Relaxed point defects in SrSiO3 (Pm-3m)

Each is one defect in a periodic cell, named by the atoms that it adds and removes. Nearby atoms may have rearranged, and its site needn't be the most stable one. Unless it was free, the lattice is the bulk crystal's, which may come from another functional.

Cr in place of one Si atom (CrO48Si15Sr16, charge -1, atomic moments summing to 2.7 μB), loosely relaxed in r2SCAN:
80
Lattice="7.3156 7.3156 0 7.3156 0 -7.3156 0 7.3156 -7.3156" pbc="T T T"
Sr 10.966 10.963 -14.621
Cr 9.145 9.143 -12.802
Si 12.801 12.799 -12.803
Sr 7.302 3.664 -10.965
O 5.487 5.485 -10.969
Sr 3.666 7.304 -10.963
Sr 7.323 7.323 -10.98
Sr 10.966 7.324 -10.982
Sr 7.321 10.963 -10.981
Sr 10.968 10.963 -10.983
O 9.144 9.147 -10.843
O 5.487 3.661 -9.144
O 3.663 5.483 -9.146
Si 5.486 5.484 -9.146
O 7.31 5.483 -9.146
Si 9.144 5.485 -9.145
O 5.486 7.307 -9.145
O 9.144 7.3 -9.125
Si 5.486 9.142 -9.145
O 7.301 9.143 -9.123
Si 9.144 9.142 -9.126
O 10.986 9.143 -9.123
Si 12.801 9.142 -9.145
O 9.144 10.985 -9.124
Si 9.144 12.8 -9.145
Sr 7.322 3.648 -7.307
Sr 3.667 3.666 -7.325
O 5.487 5.485 -7.322
O 9.144 5.504 -7.329
Sr 0.009 7.319 -7.312
Sr 3.648 7.32 -7.31
Sr 7.307 7.303 -7.328
Sr 10.981 7.303 -7.326
O 5.508 9.142 -7.33
O 9.144 9.143 -7.31
O 12.781 9.142 -7.33
Sr 7.305 10.982 -7.326
O 9.144 12.778 -7.33
Si 5.467 1.826 -5.487
O 7.185 1.826 -5.488
O 5.466 3.669 -5.488
O 9.143 3.787 -5.483
Si 1.828 5.466 -5.488
O 3.671 5.464 -5.486
Si 5.486 5.484 -5.488
O 7.301 5.506 -5.487
Si 9.144 5.504 -5.487
O 10.986 5.506 -5.487
O 1.827 7.183 -5.49
O 5.508 7.299 -5.488
O 9.143 7.319 -5.487
O 12.782 7.299 -5.488
O 3.788 9.141 -5.488
Si 5.505 9.142 -5.487
O 7.321 9.142 -5.488
Si 9.144 9.143 -5.487
O 10.967 9.142 -5.488
O 5.509 10.984 -5.488
O 9.143 10.966 -5.486
O 7.301 12.78 -5.486
Sr 3.67 3.664 -3.651
O 5.485 5.485 -3.653
O 9.144 9.144 -3.664
O 5.465 1.826 -3.645
O 1.828 5.463 -3.645
O 9.144 5.505 -3.644
Sr 7.306 7.304 -3.646
O 5.508 9.142 -3.645
O 3.671 1.828 -1.85
O 1.829 3.669 -1.851
O 9.144 7.299 -1.852
Si 1.828 1.826 -1.848
O 5.485 3.661 -1.829
O 3.662 5.483 -1.83
Si 5.486 5.484 -1.83
O 7.308 5.483 -1.831
O 5.485 7.307 -1.829
O 7.301 9.144 -1.85
O 1.828 1.825 -0.131
O 5.485 5.485 -0.007

Cr in place of one Si atom (CrO105Si34Sr35, charge +2), relaxed in r2SCAN:
175
Lattice="0 -7.3156 -10.9733 7.3156 -10.9733 0 -10.9733 0 7.3156" pbc="T T T"
O 3.644 -16.462 -9.143
Si 5.407 -16.462 -9.142
O 5.492 -14.645 -9.144
Si 1.826 -12.817 -9.145
O 3.659 -12.809 -9.142
O 1.831 -10.987 -9.142
Si 1.832 -9.221 -9.143
O 0.012 -9.139 -9.142
O -1.823 -7.306 -9.142
O 1.822 -16.462 -7.315
O 5.492 -16.46 -7.323
Sr 0.003 -14.626 -7.323
Sr 3.651 -14.627 -7.309
O 1.829 -12.803 -7.316
Sr -0.007 -10.98 -7.309
Sr 3.665 -10.978 -7.31
O -1.827 -9.143 -7.315
O 1.831 -9.138 -7.324
Sr -3.663 -7.322 -7.308
Sr -0.022 -7.339 -7.291
Si -1.83 -16.463 -5.564
O -0.013 -16.461 -5.482
Si 1.834 -16.46 -5.499
O -1.831 -14.644 -5.482
O 1.826 -14.635 -5.486
O 5.489 -14.634 -5.488
O -3.658 -12.804 -5.486
Si -1.832 -12.795 -5.497
O -0.004 -12.805 -5.485
Si 1.832 -12.799 -5.493
O 3.658 -12.803 -5.486
Si 5.483 -12.798 -5.482
O -5.486 -10.973 -5.486
O -1.83 -10.975 -5.482
O 1.83 -10.972 -5.491
Si 1.832 -9.152 -5.476
Si -5.483 -9.148 -5.491
O -3.658 -9.144 -5.487
Si -1.832 -9.147 -5.48
O 0.004 -9.142 -5.488
O -5.489 -7.313 -5.486
O -1.826 -7.312 -5.487
O 1.831 -7.303 -5.491
O -3.658 -5.486 -5.487
Si -1.834 -5.487 -5.475
O 0.013 -5.486 -5.491
O -1.829 -16.46 -3.672
Sr -3.682 -14.61 -3.681
Sr 0.022 -14.608 -3.682
Sr 3.663 -14.625 -3.665
O -5.486 -12.805 -3.654
O 1.827 -12.803 -3.659
O 5.487 -12.802 -3.658
Sr -7.309 -10.979 -3.661
Sr -3.665 -10.968 -3.664
Sr 0.008 -10.966 -3.665
Sr 3.656 -10.972 -3.656
O -5.488 -9.142 -3.656
O -1.829 -9.143 -3.658
O 1.831 -9.14 -3.659
Sr -7.293 -7.338 -3.68
Sr -3.652 -7.319 -3.664
Sr -0.003 -7.321 -3.651
O -5.492 -5.486 -3.651
O -1.822 -5.484 -3.659
Sr -0.003 -3.651 -3.651
O -1.831 -12.809 -3.648
O -9.143 -9.139 -3.645
O 1.832 -5.484 -3.644
O -3.67 -16.462 -1.827
O -1.83 -14.62 -1.829
Si -5.498 -12.795 -1.829
O -3.65 -12.808 -1.829
O -0.013 -12.807 -1.831
Si 1.837 -12.792 -1.831
O 3.656 -12.807 -1.83
Si 5.483 -12.808 -1.832
Si -1.832 -12.723 -1.831
O -5.486 -10.973 -1.829
O -1.831 -10.959 -1.831
O 1.824 -10.975 -1.831
O 5.488 -10.974 -1.828
Si -5.476 -9.151 -1.829
O -7.323 -9.139 -1.829
O -3.659 -9.138 -1.831
Si -1.826 -9.129 -1.829
O -0.001 -9.144 -1.83
Si 1.825 -9.141 -1.826
O 3.659 -9.147 -1.824
O -9.143 -7.33 -1.828
O -5.492 -7.302 -1.829
O -1.828 -7.312 -1.831
O 1.83 -7.315 -1.828
Cr -9.145 -5.486 -1.829
O -7.301 -5.486 -1.831
Si -5.409 -5.484 -1.831
O -3.644 -5.484 -1.831
Si -1.814 -5.487 -1.826
O 0.003 -5.485 -1.828
Si 1.829 -5.489 -1.814
O -5.492 -3.666 -1.831
O -1.828 -3.657 -1.829
O 0.004 -1.828 -1.826
Sr -3.68 -14.609 0.023
O -5.485 -12.805 -0.002
O -1.83 -12.808 -0.014
O 1.826 -12.804 -0.004
Sr -3.665 -10.967 0.004
Sr 0.005 -10.967 0.003
Sr 3.651 -10.98 -0.008
O -5.487 -9.141 -0.003
O -1.83 -9.144 -0.003
O 1.828 -9.146 0
O 5.492 -9.146 0.012
Sr -7.291 -7.337 0.023
Sr -3.651 -7.318 0.005
Sr 0 -7.315 0
Sr 3.651 -7.313 -0.006
O -9.144 -5.487 0.014
O -5.492 -5.485 -0.012
O -1.828 -5.485 -0.001
O 1.831 -5.487 0.003
Sr -3.651 -3.652 0.008
Sr -0.005 -3.664 -0.003
Sr -7.292 -3.634 0.022
O -1.827 -1.827 0.004
Sr -0.023 -0.024 -0.022
O -3.655 -12.804 1.827
Si -1.829 -12.792 1.837
O -0.004 -12.803 1.826
O -5.487 -10.974 1.828
O -1.831 -10.975 1.822
O 1.828 -10.974 1.829
O -7.315 -9.143 1.828
Si -5.481 -9.148 1.832
O -3.658 -9.144 1.828
Si -1.829 -9.142 1.813
O -0.003 -9.146 1.828
Si 1.813 -9.144 1.826
O -5.488 -7.311 1.827
O -1.83 -7.316 1.828
O 1.828 -7.319 1.83
O -7.324 -5.484 1.823
Si -5.477 -5.484 1.836
O -3.659 -5.484 1.824
Si -1.825 -5.49 1.826
O 0.001 -5.487 1.83
O -9.145 -3.666 1.823
O -5.487 -3.657 1.828
O -1.824 -3.656 1.831
Si -5.483 -1.823 1.832
O -3.656 -1.824 1.83
Si -1.836 -1.839 1.831
Si -9.143 -5.484 1.906
O -1.831 -9.147 3.644
Sr -3.663 -10.981 3.653
Sr 0.003 -10.98 3.651
O -5.482 -9.146 3.659
Sr -7.309 -7.323 3.665
Sr -3.664 -7.308 3.651
O -5.491 -5.485 3.656
O -1.831 -5.491 3.659
Sr -7.31 -3.651 3.663
Sr -3.656 -3.659 3.656
O -9.144 -1.829 3.658
O -5.487 -1.829 3.658
O -1.829 -10.965 5.492
Si -5.497 -9.148 5.479
O -3.649 -9.147 5.492
O -5.485 -7.32 5.489
O -7.315 -5.487 5.488
Si -5.492 -5.483 5.483
O -9.142 -3.656 5.494
Si -9.144 -1.839 5.479
O -7.318 -1.827 5.489

Cr in place of one Si atom (CrO105Si34Sr35, charge +1, atomic moments summing to 0.9 μB), relaxed in r2SCAN:
175
Lattice="0 -7.3156 -10.9733 7.3156 -10.9733 0 -10.9733 0 7.3156" pbc="T T T"
O 3.65 -16.46 -9.142
Si 5.438 -16.46 -9.143
O 5.473 -14.624 -9.143
Si 1.828 -12.808 -9.144
O 3.654 -12.797 -9.144
O 1.827 -10.978 -9.144
O -0.006 -9.156 -9.144
Si 1.829 -9.193 -9.144
O -1.842 -7.322 -9.143
O 1.824 -16.46 -7.313
O 5.483 -16.46 -7.314
Sr 0.004 -14.625 -7.319
Sr 3.654 -14.625 -7.311
O 1.828 -12.801 -7.315
Sr -0.007 -10.978 -7.312
Sr 3.663 -10.976 -7.311
O -1.83 -9.147 -7.312
O 1.829 -9.146 -7.315
Sr -3.661 -7.321 -7.311
Sr -0.02 -7.335 -7.31
Si -1.829 -16.462 -5.548
O -0.01 -16.461 -5.48
Si 1.834 -16.46 -5.491
O -1.83 -14.641 -5.479
O 1.827 -14.632 -5.486
O 5.489 -14.631 -5.486
O -3.659 -12.804 -5.487
Si -1.83 -12.797 -5.491
O -0.002 -12.804 -5.485
Si 1.831 -12.799 -5.489
O 3.658 -12.802 -5.486
Si 5.483 -12.799 -5.484
O -5.488 -10.975 -5.49
O -1.83 -10.974 -5.485
O 1.829 -10.973 -5.488
Si -5.483 -9.148 -5.489
O -3.658 -9.145 -5.487
Si -1.832 -9.148 -5.484
O 0.001 -9.143 -5.488
Si 1.829 -9.15 -5.482
O -5.489 -7.315 -5.487
O -1.827 -7.314 -5.487
O 1.829 -7.306 -5.494
O -3.658 -5.487 -5.486
Si -1.835 -5.486 -5.482
O 0.01 -5.486 -5.493
O -1.829 -16.461 -3.671
Sr -3.678 -14.612 -3.662
Sr 0.02 -14.611 -3.663
Sr 3.661 -14.626 -3.662
O -5.49 -12.801 -3.66
O -1.829 -12.801 -3.658
O 1.83 -12.8 -3.661
O 5.487 -12.801 -3.658
Sr -7.312 -10.977 -3.661
Sr -3.663 -10.972 -3.662
Sr 0.006 -10.969 -3.661
Sr 3.658 -10.971 -3.657
O -9.145 -9.148 -3.657
O -5.486 -9.147 -3.661
O -1.829 -9.146 -3.658
O 1.829 -9.139 -3.661
Sr -7.297 -7.335 -3.662
Sr -3.655 -7.321 -3.662
Sr -0.005 -7.321 -3.654
O -5.484 -5.487 -3.659
O -1.825 -5.486 -3.66
Sr -0.005 -3.652 -3.654
O 1.829 -5.486 -3.649
O -3.723 -16.459 -1.828
O -1.828 -14.57 -1.827
O 1.842 -14.625 -1.83
Si -5.495 -12.795 -1.828
O -3.663 -12.792 -1.828
Si -1.829 -12.753 -1.829
O 0.006 -12.791 -1.829
Si 1.837 -12.794 -1.831
O 3.661 -12.798 -1.831
Si 5.483 -12.804 -1.83
O -5.487 -10.973 -1.829
O -1.827 -10.968 -1.829
O 1.833 -10.969 -1.83
O 5.489 -10.972 -1.828
O -7.311 -9.155 -1.829
Si -5.479 -9.152 -1.829
O -3.654 -9.15 -1.829
Si -1.828 -9.139 -1.829
O 0 -9.144 -1.829
Si 1.828 -9.142 -1.827
O 3.657 -9.142 -1.829
O -9.146 -7.377 -1.83
O -5.474 -7.323 -1.83
O -1.829 -7.315 -1.831
O 1.828 -7.315 -1.829
Cr -9.145 -5.487 -1.829
O -7.252 -5.487 -1.83
Si -5.439 -5.487 -1.83
O -3.651 -5.487 -1.831
Si -1.821 -5.488 -1.828
O 0.001 -5.487 -1.83
Si 1.828 -5.488 -1.817
O -1.83 -3.659 -1.831
O 0.001 -1.828 -1.828
Sr -3.677 -14.611 0.005
O -5.488 -12.8 0.003
O -1.828 -12.799 -0.001
O 1.83 -12.8 0.001
Sr -3.662 -10.97 0.003
Sr 0.007 -10.969 0.002
Sr 3.654 -10.977 -0.003
O -5.484 -9.146 0.002
O -1.828 -9.145 -0.001
O 1.829 -9.143 0.002
O 5.483 -9.144 0.001
Sr -7.296 -7.335 0.005
Sr -3.653 -7.32 0.002
Sr 0 -7.315 0
Sr 3.653 -7.311 -0.002
O -9.145 -5.485 0.013
O -5.483 -5.487 -0.001
O -1.829 -5.488 -0.001
O 1.828 -5.486 0.002
Sr -3.654 -3.654 0.003
Sr -0.007 -3.662 -0.002
Sr -7.295 -3.638 0.004
O -1.831 -1.831 -0.001
Sr -0.02 -0.02 -0.004
O -3.656 -12.803 1.829
Si -1.829 -12.795 1.832
O -0.001 -12.803 1.829
O -5.486 -10.972 1.832
O -1.829 -10.972 1.829
O 1.829 -10.972 1.831
O -7.315 -9.142 1.83
Si -5.482 -9.146 1.831
O -3.656 -9.144 1.831
Si -1.828 -9.143 1.818
O -0.001 -9.144 1.83
Si 1.821 -9.143 1.828
O -5.489 -7.314 1.829
O -1.829 -7.316 1.829
O 1.829 -7.316 1.831
O -7.325 -5.486 1.821
Si -5.479 -5.486 1.831
O -3.658 -5.489 1.829
Si -1.829 -5.489 1.827
O 0 -5.487 1.83
O -9.145 -3.664 1.823
O -5.489 -3.66 1.829
O -1.833 -3.662 1.831
Si -5.483 -1.827 1.83
O -3.661 -1.834 1.831
Si -1.837 -1.837 1.831
Si -9.144 -5.485 1.89
O -1.829 -9.145 3.649
Sr -3.663 -10.979 3.655
Sr 0.005 -10.979 3.654
O -5.482 -9.144 3.661
Sr -7.31 -7.321 3.662
Sr -3.664 -7.31 3.654
O -5.492 -5.487 3.655
O -1.83 -5.492 3.661
Sr -7.31 -3.652 3.661
Sr -3.658 -3.66 3.658
O -9.145 -1.829 3.658
O -5.488 -1.83 3.658
O -1.829 -10.967 5.493
Si -5.494 -9.145 5.485
O -3.649 -9.145 5.495
O -5.485 -7.317 5.487
O -7.318 -5.487 5.485
Si -5.492 -5.485 5.485
O -9.145 -3.659 5.487
Si -9.145 -1.836 5.484
O -7.317 -1.829 5.487
